Relaxed structures: Sc2PBi

In Sc2PBi, every Bi atom was replaced by As or Sb. Each began in the structure of Sc2PBi, and the atoms and the lattice relaxed within its symmetry.

Sc2PBi (P63/mmc), relaxed in PBEsol (our DFT code):
{"group": "P6_3/mmc", "cell": {"a": 3.77, "c": 14.064}, "sites": [["Bi", "2c", "1/3", "2/3", 0.25], ["P", "2a", 0, 0, 0], ["Sc", "4f", "1/3", "2/3", 0.5999]]}

Sc2PBi (P63/mmc), relaxed in optB88-vdW (VASP):
{"group": "P6_3/mmc", "cell": {"a": 3.865, "c": 13.909}, "sites": [["Bi", "2c", "1/3", "2/3", 0.25], ["P", "2a", 0, 0, 0], ["Sc", "4f", "1/3", "2/3", 0.6019]]}

Sc2PBi (P63/mmc), relaxed in SCAN (VASP):
{"group": "P6_3/mmc", "cell": {"a": 3.897, "c": 13.628}, "sites": [["Bi", "2c", "1/3", "2/3", 0.25], ["P", "2a", 0, 0, 0], ["Sc", "4f", "1/3", "2/3", 0.6041]]}

Sc2PBi (P63/mmc), relaxed in TM (VASP):
{"group": "P6_3/mmc", "cell": {"a": 3.8, "c": 14.067}, "sites": [["Bi", "2c", "1/3", "2/3", 0.25], ["P", "2a", 0, 0, 0], ["Sc", "4f", "1/3", "2/3", 0.6006]]}

Sc2PBi (P63/mmc), relaxed in HSE06 (our DFT code):
{"group": "P6_3/mmc", "cell": {"a": 3.942, "c": 13.39}, "sites": [["Bi", "2c", "1/3", "2/3", 0.25], ["P", "2a", 0, 0, 0], ["Sc", "4f", "1/3", "2/3", 0.6066]]}

Sc2PBi (P63/mmc), relaxed in HISS+SOC (our DFT code):
{"group": "P6_3/mmc", "cell": {"a": 3.947, "c": 13.309}, "sites": [["Bi", "2c", "1/3", "2/3", 0.25], ["P", "2a", 0, 0, 0], ["Sc", "4f", "1/3", "2/3", 0.6072]]}

Sc2PBi (P63/mmc), relaxed in LDA (CP2K):
{"group": "P6_3/mmc", "cell": {"a": 3.751, "c": 13.819}, "sites": [["Bi", "2c", "1/3", "2/3", 0.25], ["P", "2a", 0, 0, 0], ["Sc", "4f", "1/3", "2/3", 0.601]]}

Sc2PAs (P63/mmc), relaxed in r2SCAN (our DFT code):
{"group": "P6_3/mmc", "cell": {"a": 3.804, "c": 12.72}, "sites": [["As", "2c", "1/3", "2/3", 0.25], ["P", "2a", 0, 0, 0], ["Sc", "4f", "1/3", "2/3", 0.6184]]}

Sc2PAs (P63/mmc), relaxed in PBEsol (our DFT code):
{"group": "P6_3/mmc", "cell": {"a": 3.754, "c": 12.605}, "sites": [["As", "2c", "1/3", "2/3", 0.25], ["P", "2a", 0, 0, 0], ["Sc", "4f", "1/3", "2/3", 0.6178]]}

Sc2PAs (P63/mmc), relaxed in optB88-vdW (VASP):
{"group": "P6_3/mmc", "cell": {"a": 3.802, "c": 12.718}, "sites": [["As", "2c", "1/3", "2/3", 0.25], ["P", "2a", 0, 0, 0], ["Sc", "4f", "1/3", "2/3", 0.6179]]}

Sc2PAs (P63/mmc), relaxed in SCAN (VASP):
{"group": "P6_3/mmc", "cell": {"a": 3.8, "c": 12.703}, "sites": [["As", "2c", "1/3", "2/3", 0.25], ["P", "2a", 0, 0, 0], ["Sc", "4f", "1/3", "2/3", 0.6182]]}

Sc2PAs (P63/mmc), relaxed in TM (VASP):
{"group": "P6_3/mmc", "cell": {"a": 3.779, "c": 12.678}, "sites": [["As", "2c", "1/3", "2/3", 0.25], ["P", "2a", 0, 0, 0], ["Sc", "4f", "1/3", "2/3", 0.6178]]}

Sc2PAs (P63/mmc), relaxed in HSE06 (our DFT code):
{"group": "P6_3/mmc", "cell": {"a": 3.799, "c": 12.691}, "sites": [["As", "2c", "1/3", "2/3", 0.25], ["P", "2a", 0, 0, 0], ["Sc", "4f", "1/3", "2/3", 0.6184]]}

Sc2PAs (P63/mmc), relaxed in HISS+SOC (our DFT code):
{"group": "P6_3/mmc", "cell": {"a": 3.803, "c": 12.663}, "sites": [["As", "2c", "1/3", "2/3", 0.25], ["P", "2a", 0, 0, 0], ["Sc", "4f", "1/3", "2/3", 0.6188]]}

Sc2PSb (P63/mmc), relaxed in PBEsol (our DFT code):
{"group": "P6_3/mmc", "cell": {"a": 3.823, "c": 13.327}, "sites": [["P", "2a", 0, 0, 0], ["Sb", "2c", "1/3", "2/3", 0.25], ["Sc", "4f", "1/3", "2/3", 0.6073]]}

Sc2PSb (P63/mmc), relaxed in optB88-vdW (VASP):
{"group": "P6_3/mmc", "cell": {"a": 3.902, "c": 13.297}, "sites": [["P", "2a", 0, 0, 0], ["Sb", "2c", "1/3", "2/3", 0.25], ["Sc", "4f", "1/3", "2/3", 0.6084]]}

Sc2PSb (P63/mmc), relaxed in SCAN (VASP):
{"group": "P6_3/mmc", "cell": {"a": 3.904, "c": 13.258}, "sites": [["P", "2a", 0, 0, 0], ["Sb", "2c", "1/3", "2/3", 0.25], ["Sc", "4f", "1/3", "2/3", 0.6092]]}

Sc2PSb (P63/mmc), relaxed in TM (VASP):
{"group": "P6_3/mmc", "cell": {"a": 3.85, "c": 13.341}, "sites": [["P", "2a", 0, 0, 0], ["Sb", "2c", "1/3", "2/3", 0.25], ["Sc", "4f", "1/3", "2/3", 0.6073]]}

Sc2PSb (P63/mmc), relaxed in HSE06 (our DFT code):
{"group": "P6_3/mmc", "cell": {"a": 3.914, "c": 13.177}, "sites": [["P", "2a", 0, 0, 0], ["Sb", "2c", "1/3", "2/3", 0.25], ["Sc", "4f", "1/3", "2/3", 0.6098]]}

Sc2PSb (P63/mmc), relaxed in HISS+SOC (our DFT code):
{"group": "P6_3/mmc", "cell": {"a": 3.92, "c": 13.138}, "sites": [["P", "2a", 0, 0, 0], ["Sb", "2c", "1/3", "2/3", 0.25], ["Sc", "4f", "1/3", "2/3", 0.6103]]}

Sc2PSb (P63/mmc), relaxed in LDA (CP2K):
{"group": "P6_3/mmc", "cell": {"a": 3.789, "c": 13.202}, "sites": [["P", "2a", 0, 0, 0], ["Sb", "2c", "1/3", "2/3", 0.25], ["Sc", "4f", "1/3", "2/3", 0.6073]]}

Sc2PSb (P63/mmc), held on the lattice of Sc2PBi, relaxed in r2SCAN (our DFT code):
{"group": "P6_3/mmc", "cell": {"a": 3.926, "c": 13.563}, "sites": [["P", "2a", 0, 0, 0], ["Sb", "2c", "1/3", "2/3", 0.25], ["Sc", "4f", "1/3", "2/3", 0.6093]]}

Sc2PSb (P63/mmc), held on the lattice of Sc2PBi, relaxed in PBEsol (our DFT code):
{"group": "P6_3/mmc", "cell": {"a": 3.77, "c": 14.064}, "sites": [["P", "2a", 0, 0, 0], ["Sb", "2c", "1/3", "2/3", 0.25], ["Sc", "4f", "1/3", "2/3", 0.6047]]}

Sc2PSb (P63/mmc), held on the lattice of Sc2PBi, relaxed in optB88-vdW (VASP):
{"group": "P6_3/mmc", "cell": {"a": 3.865, "c": 13.911}, "sites": [["P", "2a", 0, 0, 0], ["Sb", "2c", "1/3", "2/3", 0.25], ["Sc", "4f", "1/3", "2/3", 0.6071]]}

Sc2PSb (P63/mmc), held on the lattice of Sc2PBi, relaxed in SCAN (VASP):
{"group": "P6_3/mmc", "cell": {"a": 3.888, "c": 13.677}, "sites": [["P", "2a", 0, 0, 0], ["Sb", "2c", "1/3", "2/3", 0.25], ["Sc", "4f", "1/3", "2/3", 0.6087]]}

Sc2PSb (P63/mmc), held on the lattice of Sc2PBi, relaxed in TM (VASP):
{"group": "P6_3/mmc", "cell": {"a": 3.801, "c": 14.066}, "sites": [["P", "2a", 0, 0, 0], ["Sb", "2c", "1/3", "2/3", 0.25], ["Sc", "4f", "1/3", "2/3", 0.6058]]}

Sc2PSb (P63/mmc), held on the lattice of Sc2PBi, relaxed in HSE06 (our DFT code):
{"group": "P6_3/mmc", "cell": {"a": 3.942, "c": 13.388}, "sites": [["P", "2a", 0, 0, 0], ["Sb", "2c", "1/3", "2/3", 0.25], ["Sc", "4f", "1/3", "2/3", 0.6099]]}

Sc2PSb (P63/mmc), held on the lattice of Sc2PBi, relaxed in HISS+SOC (our DFT code):
{"group": "P6_3/mmc", "cell": {"a": 3.947, "c": 13.312}, "sites": [["P", "2a", 0, 0, 0], ["Sb", "2c", "1/3", "2/3", 0.25], ["Sc", "4f", "1/3", "2/3", 0.6105]]}
